Relaxed point defects in PbSe (Cmcm)

Each is one defect in a periodic cell, named by the atoms that it adds and removes. Nearby atoms may have rearranged, and its site needn't be the most stable one. Unless it was free, the lattice is the bulk crystal's, which may come from another functional.

As in place of one Se atom (AsPb48Se47, charge -1), relaxed in r2SCAN+rVV10:
96
Lattice="10.6941 -5.9955 -8.862 10.6941 -5.9955 8.862 -4.2776 -11.9911 -8.862" pbc="T T T"
Se 4.263 -16.355 -14.394
Se 8.57 -16.349 -14.39
Pb 6.417 -16.454 -12.195
Pb 10.692 -16.433 -12.19
Se 2.118 -13.638 -12.161
Se 6.411 -13.647 -12.181
Se 14.959 -22.35 -9.992
Pb 10.71 -19.522 -9.98
Se 4.281 -16.336 -9.977
Se 8.556 -16.339 -9.976
Se 12.847 -16.341 -9.963
Pb 0.013 -13.528 -9.985
Pb 4.27 -13.524 -9.979
Pb 8.56 -13.529 -9.981
Se 6.416 -10.351 -9.981
Se 10.689 -10.325 -9.977
Pb 17.112 -22.347 -7.755
Se 12.819 -19.646 -7.752
Pb 10.701 -16.46 -7.76
Pb 14.996 -16.454 -7.763
Pb 6.418 -16.45 -7.759
Se 10.686 -13.652 -7.751
Se 2.137 -13.639 -7.751
Se 6.413 -13.642 -7.751
Pb -0.011 -10.464 -7.758
Pb 4.283 -10.451 -7.76
Pb 8.557 -10.469 -7.76
Pb 12.839 -10.472 -7.76
Se 8.536 -7.666 -7.751
Se 4.268 -7.644 -7.751
Pb 15.056 -19.529 -5.623
Se 12.848 -16.342 -5.562
Se 14.963 -10.346 -5.552
Pb -2.227 -7.533 -5.616
Pb 10.7 -7.503 -5.575
Pb 10.708 -19.523 -5.524
Se 4.281 -16.337 -5.547
Se 8.557 -16.34 -5.548
Se 17.122 -16.318 -5.54
Pb 0.013 -13.528 -5.517
Pb 4.271 -13.526 -5.523
Pb 8.559 -13.529 -5.521
Pb 12.817 -13.531 -5.529
Se 6.415 -10.35 -5.542
Se 2.139 -10.343 -5.546
Se 10.689 -10.327 -5.546
Pb 2.116 -7.533 -5.53
Pb 6.412 -7.54 -5.529
Pb 6.416 -16.457 -3.325
Pb 14.965 -16.468 -3.343
Pb 19.268 -16.462 -3.329
Pb 10.693 -16.436 -3.331
Se 14.965 -13.654 -3.318
Se 2.119 -13.641 -3.34
Se 6.412 -13.649 -3.321
Se 10.71 -13.636 -3.343
Pb 4.27 -10.472 -3.315
Pb 8.573 -10.467 -3.327
Pb 12.823 -10.453 -3.337
Pb 17.117 -10.443 -3.323
Se 4.27 -7.658 -3.322
Se 8.558 -7.655 -3.322
Se 0.016 -7.638 -3.297
Se 12.824 -7.648 -3.321
Pb 2.127 -4.457 -3.321
Pb 6.422 -4.444 -3.336
Se 8.569 -16.356 -1.132
Se 12.833 -16.34 -1.115
Pb 12.81 -13.53 -1.113
Pb 17.107 -13.537 -1.113
Se 6.427 -10.32 -1.122
Se 10.696 -10.345 -1.11
Se 14.97 -10.342 -1.117
Pb 2.122 -7.534 -1.112
Pb 6.407 -7.508 -1.106
Pb 10.691 -7.539 -1.104
Se 4.27 -4.35 -1.11
Pb 0.006 -1.505 -1.064
Pb 4.362 -13.533 -1.016
Pb 8.469 -13.537 -1.024
Se 10.695 -13.653 1.111
As 6.415 -13.554 1.112
Pb 8.529 -10.461 1.098
Pb 12.833 -10.45 1.101
Pb 17.112 -10.462 1.101
Se 4.3 -7.652 1.11
Se 8.548 -7.648 1.11
Se 12.838 -7.645 1.11
Pb 6.411 -4.457 1.103
Se 2.128 -1.677 1.112
Se 10.697 -10.345 3.31
Se 14.97 -10.343 3.317
Pb 6.407 -7.511 3.326
Pb 10.692 -7.539 3.322
Se 8.559 -7.654 5.545
Se 12.823 -7.648 5.544

One Se vacancy (Pb30Se29), relaxed in HSE06+D3(BJ):
59
Lattice="0 -11.6865 0 -10.5405 5.8433 0 0 0 -13.1348" pbc="T T T"
Pb 0 -9.988 -12.04
Se -4.266 -7.407 -12.04
Pb -2.072 -4.456 -12.04
Pb -6.282 -4.347 -12.04
Se -2.142 -1.674 -12.04
Se -6.275 -1.564 -12.04
Pb -8.469 1.388 -12.04
Pb -4.258 1.496 -12.04
Se -8.399 4.17 -12.04
Pb 0 -1.34 -10.039
Se -2.127 -10.18 -9.861
Pb -2.117 -7.429 -9.913
Se -8.414 -4.337 -9.861
Se 0 -4.244 -9.889
Pb -8.423 -1.585 -9.913
Pb -6.323 -7.442 -9.82
Se -4.208 -4.386 -9.825
Pb -4.217 -1.599 -9.82
Se -6.332 1.457 -9.825
Pb 0 -10.102 -7.674
Se -4.127 -7.351 -7.713
Se 0 -7.31 -7.718
Pb -2.058 -4.242 -7.685
Se -6.413 -1.508 -7.713
Se -2.108 -1.462 -7.662
Pb -8.483 1.601 -7.685
Se -8.432 4.382 -7.662
Pb -6.304 -4.296 -7.644
Pb -4.237 1.548 -7.644
Se -2.083 -10.159 -5.473
Pb -2.088 -7.375 -5.473
Pb -6.384 -7.347 -5.473
Se -8.457 -4.316 -5.473
Se -4.219 -4.291 -5.473
Se 0 -4.309 -5.473
Pb -8.453 -1.532 -5.473
Pb -4.157 -1.503 -5.473
Pb 0 -1.508 -5.473
Se -6.322 1.552 -5.473
Pb 0 -10.102 -3.272
Pb -6.304 -4.296 -3.302
Pb -2.058 -4.242 -3.261
Se -2.108 -1.462 -3.284
Pb -4.237 1.548 -3.302
Pb -8.483 1.601 -3.261
Se -8.432 4.382 -3.284
Se -4.127 -7.351 -3.233
Se 0 -7.31 -3.227
Se -6.413 -1.508 -3.233
Se -2.127 -10.18 -1.085
Pb -6.323 -7.442 -1.125
Se -4.208 -4.386 -1.121
Se -8.414 -4.337 -1.085
Se 0 -4.244 -1.057
Pb -4.217 -1.599 -1.125
Se -6.332 1.457 -1.121
Pb -2.117 -7.429 -1.033
Pb -8.423 -1.585 -1.033
Pb 0 -1.34 -0.907

One Se vacancy (Pb24Se23), loosely relaxed in r2SCAN+rVV10:
47
Lattice="0 -11.9976 0 -6.414 -5.9988 8.8628 -6.414 -5.9988 -8.8628" pbc="T T T"
Pb -6.397 -16.052 -7.818
Se -8.517 -16.431 -5.609
Se -6.437 -10.353 -5.573
Pb -6.457 -7.496 -5.594
Se -4.276 -4.37 -5.573
Pb -8.507 -13.65 -5.546
Pb -4.297 -13.604 -5.544
Pb -8.528 -10.461 -3.373
Pb -4.286 -10.453 -3.378
Pb -6.406 -16.493 -3.339
Se -6.415 -13.67 -3.284
Se -4.258 -7.637 -3.265
Se -8.606 -19.644 -3.223
Se -10.7 -10.428 -1.154
Se -2.141 -10.329 -1.164
Se -8.563 -16.355 -1.146
Pb -8.546 -13.544 -1.085
Pb -4.291 -13.538 -1.094
Se -6.415 -10.363 -1.147
Pb -6.424 -7.554 -1.086
Pb -2.101 -7.559 -1.082
Se -4.269 -4.352 -1.147
Pb -10.791 -19.636 -1.022
Se -8.573 -19.669 1.132
Pb -10.697 -16.493 1.075
Pb -6.408 -16.455 1.081
Se -2.132 -13.665 1.117
Se -6.409 -13.65 1.145
Pb -8.543 -10.481 1.075
Pb -4.262 -10.472 1.073
Se -4.249 -7.662 1.125
Pb -2.133 -4.476 1.092
Se -10.685 -13.683 1.165
Se -8.558 -16.358 3.27
Pb -8.554 -13.542 3.349
Se -6.412 -10.344 3.281
Pb -6.407 -7.541 3.323
Se -4.26 -4.353 3.27
Pb -4.262 -13.537 3.352
Se -8.559 -19.59 5.548
Pb -6.418 -16.468 5.497
Pb -8.524 -10.416 5.545
Pb -4.287 -10.434 5.543
Se -4.212 -7.596 5.507
Se -6.402 -13.654 5.552
Se -6.379 -10.25 7.715
Pb -6.368 -7.379 7.862

One Se vacancy (Pb24Se23, charge +1, atomic moments summing to 0.4 μB), relaxed in r2SCAN+rVV10:
47
Lattice="0 -11.9976 0 -6.414 -5.9988 8.8628 -6.414 -5.9988 -8.8628" pbc="T T T"
Pb -6.402 -16.248 -7.813
Se -8.522 -16.385 -5.595
Se -6.424 -10.359 -5.562
Pb -6.441 -7.537 -5.611
Se -4.289 -4.347 -5.573
Pb -8.611 -13.599 -5.463
Pb -4.188 -13.565 -5.431
Pb -6.407 -16.48 -3.355
Pb -8.516 -10.455 -3.361
Pb -4.291 -10.446 -3.355
Se -6.417 -13.653 -3.272
Se -4.245 -7.621 -3.253
Se -8.612 -19.624 -3.22
Se -10.691 -10.402 -1.154
Pb -2.206 -7.53 -1.183
Pb -10.66 -19.608 -1.144
Se -8.569 -16.355 -1.136
Pb -8.528 -13.545 -1.085
Pb -4.315 -13.53 -1.092
Se -6.415 -10.35 -1.141
Se -2.129 -10.312 -1.148
Pb -6.431 -7.544 -1.054
Se -4.27 -4.34 -1.14
Se -8.568 -19.66 1.136
Pb -10.654 -16.481 1.083
Pb -6.407 -16.457 1.084
Se -10.702 -13.659 1.149
Se -6.412 -13.645 1.143
Se -2.117 -13.639 1.123
Pb -8.547 -10.478 1.084
Pb -4.251 -10.463 1.072
Se -4.255 -7.647 1.131
Pb -2.171 -4.458 1.086
Se -8.56 -16.352 3.28
Pb -8.531 -13.542 3.344
Pb -4.295 -13.533 3.335
Se -6.411 -10.339 3.287
Pb -6.404 -7.535 3.288
Se -4.257 -4.349 3.276
Se -8.58 -19.611 5.529
Pb -6.412 -16.477 5.511
Se -6.405 -13.657 5.537
Pb -4.293 -10.458 5.527
Pb -8.529 -10.443 5.521
Se -4.214 -7.618 5.504
Se -6.393 -10.311 7.699
Pb -6.375 -7.491 7.859

One Se vacancy (Pb24Se23, charge +2), loosely relaxed in HSE06:
47
Lattice="0 -11.9976 0 -6.414 -5.9988 8.8628 -6.414 -5.9988 -8.8628" pbc="T T T"
Pb -6.414 -17.029 -7.858
Se -8.439 -16.285 -5.67
Se -4.383 -4.312 -5.651
Se -6.423 -10.467 -5.505
Pb -6.419 -7.707 -5.51
Pb -4.168 -13.556 -5.381
Pb -8.664 -13.526 -5.408
Pb -6.416 -16.452 -3.366
Pb -8.521 -10.425 -3.285
Pb -4.271 -10.443 -3.294
Se -8.593 -19.595 -3.228
Se -6.417 -13.642 -3.248
Se -4.244 -7.62 -3.231
Pb -10.59 -19.482 -1.21
Pb -2.229 -7.486 -1.228
Se -8.594 -16.335 -1.119
Pb -8.522 -13.549 -1.078
Pb -4.324 -13.529 -1.084
Se -10.762 -10.272 -1.076
Se -6.415 -10.311 -1.13
Se -2.059 -10.266 -1.081
Se -4.255 -4.313 -1.129
Pb -6.421 -7.515 -1.025
Se -8.592 -19.615 1.147
Pb -10.607 -16.407 1.108
Pb -6.401 -16.432 1.094
Se -10.76 -13.601 1.139
Se -6.414 -13.631 1.144
Se -2.052 -13.591 1.127
Pb -8.56 -10.42 1.091
Pb -4.248 -10.409 1.1
Se -4.238 -7.609 1.14
Pb -2.21 -4.401 1.088
Se -8.579 -16.317 3.282
Pb -8.524 -13.528 3.327
Pb -4.294 -13.537 3.315
Se -6.414 -10.301 3.285
Pb -6.414 -7.511 3.276
Se -4.234 -4.331 3.269
Pb -4.266 -10.444 5.45
Se -8.596 -19.631 5.517
Pb -6.398 -16.423 5.545
Se -6.402 -13.634 5.519
Pb -8.566 -10.46 5.458
Se -4.217 -7.613 5.509
Se -6.405 -10.456 7.618
Pb -6.392 -7.729 7.691

One Se vacancy (Pb24Se23, charge +1, atomic moments summing to 0.4 μB), relaxed in HSE06:
47
Lattice="0 -11.9976 0 -6.414 -5.9988 8.8628 -6.414 -5.9988 -8.8628" pbc="T T T"
Pb -6.405 -16.206 -7.803
Se -8.502 -16.389 -5.616
Se -6.432 -10.356 -5.559
Pb -6.438 -7.547 -5.623
Se -4.304 -4.346 -5.59
Pb -8.638 -13.619 -5.44
Pb -4.173 -13.579 -5.414
Pb -8.527 -10.439 -3.353
Pb -4.285 -10.435 -3.358
Pb -6.407 -16.469 -3.347
Se -6.413 -13.656 -3.274
Se -8.606 -19.623 -3.219
Se -4.246 -7.625 -3.243
Pb -10.643 -19.617 -1.166
Pb -2.211 -7.544 -1.194
Se -8.573 -16.353 -1.134
Pb -8.53 -13.563 -1.095
Pb -4.314 -13.551 -1.1
Se -10.716 -10.41 -1.136
Se -6.412 -10.347 -1.148
Se -2.12 -10.325 -1.138
Pb -6.435 -7.555 -1.054
Se -4.268 -4.342 -1.138
Se -8.575 -19.666 1.143
Pb -10.648 -16.46 1.092
Pb -6.404 -16.443 1.087
Se -10.716 -13.66 1.137
Se -6.411 -13.645 1.142
Se -2.104 -13.642 1.12
Pb -8.539 -10.469 1.086
Pb -4.26 -10.454 1.081
Se -4.247 -7.656 1.133
Pb -2.172 -4.444 1.088
Se -8.558 -16.353 3.274
Pb -8.536 -13.56 3.339
Pb -4.293 -13.551 3.334
Se -6.415 -10.341 3.284
Pb -6.402 -7.551 3.294
Se -4.257 -4.347 3.27
Se -8.582 -19.607 5.531
Pb -6.408 -16.469 5.506
Se -6.404 -13.667 5.54
Pb -8.53 -10.425 5.523
Pb -4.285 -10.433 5.52
Se -4.216 -7.608 5.512
Se -6.387 -10.298 7.694
Pb -6.38 -7.5 7.857

One Se vacancy (Pb24Se23), relaxed in HSE06:
47
Lattice="0 -11.9976 0 -6.414 -5.9988 8.8628 -6.414 -5.9988 -8.8628" pbc="T T T"
Pb -6.398 -16.117 -7.813
Se -8.511 -16.425 -5.619
Se -6.441 -10.352 -5.571
Pb -6.46 -7.511 -5.595
Se -4.284 -4.362 -5.584
Pb -8.523 -13.66 -5.536
Pb -4.284 -13.614 -5.535
Pb -8.532 -10.442 -3.368
Pb -4.284 -10.434 -3.376
Pb -6.402 -16.478 -3.342
Se -6.413 -13.67 -3.287
Se -4.259 -7.639 -3.261
Se -8.602 -19.644 -3.228
Se -6.416 -10.362 -1.15
Se -2.137 -10.331 -1.161
Se -8.564 -16.351 -1.146
Pb -8.542 -13.556 -1.094
Pb -4.294 -13.551 -1.105
Se -10.711 -10.426 -1.149
Pb -6.429 -7.572 -1.092
Pb -2.108 -7.572 -1.09
Se -4.27 -4.348 -1.148
Pb -10.778 -19.646 -1.038
Se -8.58 -19.674 1.135
Pb -10.694 -16.473 1.078
Pb -6.404 -16.436 1.084
Se -2.129 -13.667 1.118
Se -6.408 -13.649 1.146
Pb -8.54 -10.47 1.077
Pb -4.263 -10.461 1.077
Se -4.241 -7.668 1.128
Pb -2.131 -4.458 1.093
Se -10.688 -13.686 1.159
Se -8.557 -16.355 3.27
Se -6.414 -10.346 3.277
Pb -6.407 -7.558 3.326
Se -4.259 -4.348 3.268
Pb -8.557 -13.557 3.35
Pb -4.265 -13.55 3.353
Pb -6.416 -16.46 5.496
Pb -8.526 -10.394 5.547
Pb -4.284 -10.408 5.545
Se -4.216 -7.589 5.518
Se -8.558 -19.587 5.553
Se -6.402 -13.663 5.56
Se -6.376 -10.236 7.711
Pb -6.367 -7.384 7.865

One Pb vacancy (Pb23Se24), relaxed in r2SCAN+rVV10:
47
Lattice="0 -11.9976 0 -6.414 -5.9988 8.8628 -6.414 -5.9988 -8.8628" pbc="T T T"
Se -6.662 -14.17 -7.499
Se -7.831 -15.896 -6.311
Se -6.483 -10.254 -5.637
Pb -6.334 -7.432 -5.602
Pb -4.285 -13.568 -5.496
Se -4.205 -4.354 -5.479
Pb -8.667 -13.27 -5.401
Pb -6.371 -16.389 -3.438
Se -6.441 -13.588 -3.316
Pb -4.269 -10.455 -3.332
Se -4.303 -7.626 -3.307
Se -8.649 -19.554 -3.19
Pb -8.558 -10.366 -3.232
Se -10.678 -10.483 -1.157
Se -2.216 -10.39 -1.237
Se -4.36 -4.358 -1.215
Pb -10.694 -19.726 -1.059
Se -8.579 -16.348 -1.12
Pb -8.569 -13.554 -1.098
Pb -4.3 -13.536 -1.093
Se -6.391 -10.316 -1.094
Pb -6.422 -7.495 -1.07
Pb -2.154 -7.601 -1.045
Pb -4.128 -10.387 1.04
Se -8.559 -19.681 1.141
Pb -10.68 -16.471 1.126
Pb -6.45 -16.474 1.089
Se -6.418 -13.659 1.145
Se -2.178 -13.579 1.113
Pb -8.567 -10.496 1.114
Se -4.271 -7.592 1.139
Pb -2.166 -4.383 1.11
Se -10.687 -13.646 1.157
Se -8.542 -16.368 3.305
Pb -4.349 -13.543 3.345
Se -6.385 -10.396 3.294
Se -4.287 -4.363 3.291
Pb -8.545 -13.564 3.359
Pb -6.455 -7.603 3.375
Pb -8.607 -10.498 5.489
Se -8.551 -19.657 5.585
Pb -6.394 -16.499 5.557
Se -6.395 -13.68 5.568
Se -4.298 -7.7 5.586
Pb -4.434 -10.5 5.694
Se -6.367 -10.294 7.767
Pb -6.465 -7.4 7.877

One Pb vacancy (Pb23Se24, charge +2), loosely relaxed in r2SCAN+rVV10:
47
Lattice="0 -11.9976 0 -6.414 -5.9988 8.8628 -6.414 -5.9988 -8.8628" pbc="T T T"
Se -6.446 -16.065 -7.34
Se -8.342 -16.372 -5.841
Se -4.565 -4.367 -5.838
Se -6.475 -10.356 -5.604
Pb -6.453 -7.524 -5.635
Pb -8.58 -13.525 -5.487
Pb -4.314 -13.526 -5.476
Se -8.65 -19.565 -3.309
Se -6.463 -13.689 -3.345
Pb -8.638 -10.394 -3.322
Pb -4.24 -10.413 -3.332
Se -4.274 -7.59 -3.314
Pb -6.461 -16.513 -3.201
Pb -10.613 -19.495 -1.183
Se -8.635 -16.338 -1.199
Se -10.779 -10.289 -1.153
Se -6.453 -10.327 -1.21
Se -2.129 -10.256 -1.155
Pb -2.283 -7.474 -1.222
Se -4.295 -4.322 -1.204
Pb -8.597 -13.524 -1.122
Pb -4.34 -13.51 -1.122
Pb -6.45 -7.511 -1.06
Se -10.756 -13.649 1.048
Se -2.16 -13.625 1.049
Pb -8.549 -10.443 0.975
Pb -4.321 -10.419 0.966
Se -8.608 -19.629 1.061
Pb -6.443 -16.403 1.091
Se -6.462 -13.596 1.06
Se -4.288 -7.609 1.055
Pb -2.213 -4.435 1.143
Pb -10.711 -16.457 1.162
Se -8.612 -16.285 3.21
Se -6.46 -10.275 3.204
Pb -6.439 -7.465 3.249
Se -4.298 -4.266 3.215
Pb -8.545 -13.455 3.308
Pb -4.364 -13.433 3.3
Se -8.684 -19.553 5.391
Se -6.453 -13.555 5.444
Se -4.201 -7.554 5.366
Pb -6.431 -16.369 5.57
Pb -8.473 -10.354 5.57
Pb -4.421 -10.354 5.568
Se -6.446 -10.111 7.547
Pb -6.452 -7.218 7.965

One Pb vacancy (Pb23Se24, charge +1, atomic moments summing to 0.6 μB), relaxed in r2SCAN+rVV10:
47
Lattice="0 -11.9976 0 -6.414 -5.9988 8.8628 -6.414 -5.9988 -8.8628" pbc="T T T"
Se -6.118 -15.7 -7.305
Se -4.458 -4.319 -5.751
Se -6.462 -10.295 -5.659
Pb -6.496 -7.463 -5.657
Se -8.596 -16.355 -5.598
Pb -8.611 -13.556 -5.472
Pb -4.282 -13.496 -5.482
Pb -8.617 -10.418 -3.367
Se -8.67 -19.581 -3.286
Pb -6.525 -16.464 -3.286
Se -6.453 -13.639 -3.347
Pb -4.264 -10.422 -3.349
Se -4.324 -7.593 -3.332
Se -10.706 -10.407 -1.271
Pb -2.305 -7.518 -1.264
Pb -10.679 -19.62 -1.154
Se -8.628 -16.338 -1.202
Se -6.457 -10.329 -1.202
Se -2.166 -10.284 -1.208
Se -4.322 -4.298 -1.205
Pb -8.621 -13.524 -1.128
Pb -4.346 -13.485 -1.115
Pb -6.47 -7.522 -1.087
Pb -8.522 -10.459 0.96
Pb -4.213 -10.412 1.045
Se -8.626 -19.646 1.07
Pb -10.724 -16.41 1.117
Pb -6.431 -16.42 1.064
Se -10.75 -13.601 1.063
Se -6.477 -13.607 1.079
Se -2.195 -13.594 1.07
Se -4.3 -7.602 1.06
Pb -2.209 -4.424 1.069
Se -8.62 -16.31 3.205
Se -6.476 -10.311 3.214
Se -4.316 -4.295 3.203
Pb -8.552 -13.486 3.311
Pb -4.364 -13.478 3.308
Pb -6.432 -7.505 3.256
Se -4.262 -7.568 5.431
Se -8.623 -19.52 5.472
Pb -6.451 -16.431 5.513
Se -6.472 -13.611 5.467
Pb -4.295 -10.403 5.47
Pb -8.448 -10.319 5.602
Se -6.458 -10.15 7.608
Pb -6.473 -7.273 7.912

One Pb vacancy (Pb23Se24, charge +2), relaxed in HSE06:
47
Lattice="0 -11.9976 0 -6.414 -5.9988 8.8628 -6.414 -5.9988 -8.8628" pbc="T T T"
Se -6.454 -16.095 -7.322
Se -4.596 -4.336 -5.853
Se -8.316 -16.352 -5.849
Se -6.478 -10.345 -5.608
Pb -6.451 -7.534 -5.638
Pb -8.59 -13.524 -5.472
Pb -4.308 -13.518 -5.456
Se -8.646 -19.561 -3.308
Se -6.459 -13.686 -3.335
Pb -8.635 -10.377 -3.317
Pb -4.238 -10.394 -3.329
Se -4.273 -7.586 -3.31
Pb -6.459 -16.492 -3.177
Pb -10.603 -19.517 -1.206
Se -8.645 -16.327 -1.196
Se -10.762 -10.297 -1.181
Se -6.453 -10.318 -1.201
Se -2.151 -10.268 -1.186
Pb -2.287 -7.498 -1.233
Se -4.286 -4.313 -1.199
Pb -8.595 -13.533 -1.122
Pb -4.341 -13.52 -1.12
Pb -6.452 -7.514 -1.059
Se -10.767 -13.647 1.046
Pb -8.548 -10.428 0.972
Pb -4.32 -10.409 0.968
Se -8.618 -19.634 1.058
Pb -6.44 -16.388 1.098
Se -6.462 -13.594 1.062
Se -2.15 -13.627 1.051
Se -4.28 -7.619 1.053
Pb -10.704 -16.433 1.173
Pb -2.211 -4.418 1.154
Se -8.611 -16.283 3.205
Se -6.461 -10.279 3.194
Pb -6.443 -7.487 3.247
Se -4.295 -4.267 3.21
Pb -8.542 -13.475 3.312
Pb -4.367 -13.455 3.306
Se -8.694 -19.563 5.385
Se -6.453 -13.573 5.434
Se -4.195 -7.565 5.367
Pb -6.427 -16.368 5.577
Pb -4.424 -10.354 5.569
Pb -8.475 -10.35 5.571
Se -6.446 -10.108 7.537
Pb -6.457 -7.243 7.97

One Pb vacancy (Pb23Se24, charge +1, atomic moments summing to 0.7 μB), relaxed in HSE06:
47
Lattice="0 -11.9976 0 -6.414 -5.9988 8.8628 -6.414 -5.9988 -8.8628" pbc="T T T"
Se -6.123 -15.703 -7.305
Se -4.475 -4.307 -5.768
Se -6.465 -10.294 -5.661
Pb -6.491 -7.482 -5.662
Se -8.587 -16.35 -5.599
Pb -8.624 -13.58 -5.453
Pb -4.269 -13.523 -5.452
Pb -8.62 -10.404 -3.359
Se -8.669 -19.579 -3.286
Pb -6.517 -16.442 -3.279
Se -6.458 -13.64 -3.347
Pb -4.264 -10.401 -3.345
Se -4.313 -7.595 -3.32
Se -10.706 -10.409 -1.27
Pb -2.309 -7.525 -1.271
Pb -10.661 -19.638 -1.175
Se -8.63 -16.329 -1.21
Se -6.461 -10.324 -1.206
Se -2.18 -10.285 -1.225
Se -4.316 -4.296 -1.198
Pb -8.617 -13.533 -1.136
Pb -4.355 -13.509 -1.124
Pb -6.47 -7.53 -1.086
Se -10.759 -13.606 1.05
Pb -8.515 -10.443 0.963
Se -8.636 -19.648 1.074
Pb -10.72 -16.384 1.13
Pb -6.425 -16.403 1.068
Se -6.478 -13.608 1.077
Se -2.187 -13.607 1.071
Pb -4.213 -10.409 1.053
Se -4.29 -7.609 1.067
Pb -2.21 -4.406 1.079
Se -8.62 -16.309 3.203
Se -6.483 -10.307 3.202
Se -4.309 -4.293 3.197
Pb -8.553 -13.502 3.309
Pb -4.367 -13.49 3.309
Pb -6.433 -7.521 3.262
Se -4.253 -7.562 5.431
Se -8.634 -19.517 5.468
Pb -6.441 -16.421 5.517
Se -6.472 -13.617 5.468
Pb -4.301 -10.383 5.463
Pb -8.45 -10.307 5.6
Se -6.464 -10.147 7.613
Pb -6.475 -7.296 7.905

One Pb vacancy (Pb23Se24), relaxed in HSE06:
47
Lattice="0 -11.9976 0 -6.414 -5.9988 8.8628 -6.414 -5.9988 -8.8628" pbc="T T T"
Se -6.677 -14.175 -7.5
Se -7.822 -15.865 -6.313
Se -6.493 -10.261 -5.642
Pb -6.33 -7.46 -5.59
Pb -4.291 -13.584 -5.502
Se -4.198 -4.344 -5.462
Pb -8.661 -13.26 -5.408
Pb -6.365 -16.385 -3.421
Se -6.444 -13.598 -3.322
Pb -4.271 -10.432 -3.337
Se -4.297 -7.626 -3.298
Se -8.662 -19.569 -3.177
Pb -8.554 -10.359 -3.245
Se -10.653 -10.481 -1.187
Se -2.23 -10.385 -1.248
Se -4.353 -4.352 -1.215
Pb -10.699 -19.732 -1.066
Se -8.582 -16.341 -1.113
Pb -8.566 -13.571 -1.097
Pb -4.31 -13.553 -1.094
Se -6.396 -10.317 -1.104
Pb -2.152 -7.611 -1.057
Pb -6.421 -7.511 -1.074
Pb -4.13 -10.369 1.039
Se -8.564 -19.684 1.143
Pb -10.685 -16.451 1.134
Pb -6.443 -16.458 1.095
Se -2.173 -13.585 1.111
Pb -8.568 -10.483 1.122
Se -4.252 -7.597 1.14
Pb -2.159 -4.368 1.127
Se -10.69 -13.653 1.157
Se -6.419 -13.66 1.152
Se -8.542 -16.366 3.295
Pb -4.357 -13.572 3.349
Se -6.387 -10.391 3.292
Se -4.279 -4.363 3.282
Pb -8.547 -13.582 3.364
Pb -6.456 -7.613 3.371
Pb -6.39 -16.475 5.548
Pb -8.601 -10.488 5.491
Se -8.561 -19.659 5.585
Se -6.393 -13.678 5.567
Se -4.292 -7.699 5.59
Pb -4.44 -10.492 5.709
Se -6.371 -10.289 7.771
Pb -6.468 -7.429 7.876

One Pb vacancy (Pb23Se24, charge -2), relaxed in HSE06:
47
Lattice="0 -11.9976 0 -6.414 -5.9988 8.8628 -6.414 -5.9988 -8.8628" pbc="T T T"
Se -6.421 -13.444 -7.693
Pb -4.356 -13.561 -5.591
Pb -8.505 -13.535 -5.58
Se -6.417 -10.19 -5.613
Pb -6.394 -7.392 -5.577
Se -8.57 -16.307 -5.535
Se -4.238 -4.329 -5.509
Pb -6.419 -16.414 -3.368
Se -8.555 -19.61 -3.279
Se -6.417 -13.622 -3.293
Pb -4.238 -10.453 -3.315
Pb -8.604 -10.418 -3.296
Se -4.286 -7.652 -3.298
Se -10.672 -10.401 -1.174
Se -2.179 -10.428 -1.195
Se -4.29 -4.358 -1.154
Se -8.543 -16.333 -1.145
Pb -8.587 -13.555 -1.101
Pb -4.247 -13.577 -1.089
Se -6.42 -10.354 -1.132
Pb -6.42 -7.576 -1.115
Pb -10.768 -19.629 -1.034
Pb -2.062 -7.662 -1.029
Se -8.546 -19.666 1.148
Pb -10.81 -16.49 1.076
Pb -6.412 -16.458 1.08
Se -6.412 -13.671 1.15
Se -2.153 -13.67 1.149
Pb -8.644 -10.461 1.089
Pb -4.179 -10.462 1.097
Se -4.276 -7.67 1.143
Pb -2.001 -4.503 1.064
Se -10.674 -13.663 1.151
Se -8.532 -16.371 3.299
Pb -8.578 -13.6 3.331
Pb -4.26 -13.583 3.336
Se -6.414 -10.377 3.273
Se -4.294 -4.358 3.289
Pb -6.422 -7.601 3.365
Pb -6.399 -16.476 5.521
Pb -8.612 -10.469 5.469
Pb -4.199 -10.441 5.451
Se -8.536 -19.659 5.601
Se -6.41 -13.675 5.59
Se -4.279 -7.627 5.594
Se -6.406 -10.212 7.769
Pb -6.443 -7.408 7.832

One interstitial Pb atom (Pb25Se24), relaxed in r2SCAN+rVV10:
49
Lattice="0 -11.9976 0 -6.414 -5.9988 8.8628 -6.414 -5.9988 -8.8628" pbc="T T T"
Se -6.359 -13.61 -7.666
Pb -6.316 -16.466 -7.629
Se -6.59 -10.325 -5.851
Pb -8.554 -13.453 -5.592
Pb -6.459 -7.516 -5.632
Se -8.558 -16.274 -5.52
Pb -4.27 -13.513 -5.524
Se -4.271 -4.317 -5.412
Pb -6.472 -16.442 -3.362
Pb -5.109 -10.532 -3.351
Se -8.557 -19.62 -3.296
Se -6.464 -13.586 -3.305
Pb -8.579 -10.39 -3.34
Se -4.284 -7.784 -3.296
Se -4.305 -4.363 -1.276
Se -8.576 -16.28 -1.18
Pb -4.32 -13.574 -1.151
Pb -10.697 -19.441 -1.06
Pb -8.565 -13.475 -1.078
Pb -6.401 -7.482 -1.098
Pb -2.146 -7.483 -1.117
Se -6.518 -10.289 -0.868
Se -10.558 -10.252 -0.793
Se -2.131 -10.16 -0.59
Pb -6.403 -16.512 0.924
Pb -2.161 -4.472 0.861
Pb -10.767 -16.485 0.987
Se -2.149 -13.62 1.045
Se -6.385 -13.662 1.102
Se -10.72 -13.643 1.126
Se -8.53 -19.602 1.2
Pb -4.347 -10.492 1.248
Se -4.332 -7.643 1.171
Pb -8.527 -10.427 1.319
Se -8.553 -16.37 2.908
Se -4.186 -4.404 2.955
Pb -4.254 -13.596 3.21
Pb -8.541 -13.655 3.281
Pb -6.377 -7.469 3.336
Se -6.41 -10.275 3.447
Pb -5.506 -16.498 5.547
Pb -8.559 -10.811 5.497
Pb -4.237 -10.464 5.485
Se -8.542 -19.966 5.565
Se -6.401 -13.769 5.596
Se -4.227 -7.592 5.576
Pb -8.508 -17.168 5.662
Se -6.393 -10.413 7.598
Pb -6.367 -7.624 7.705
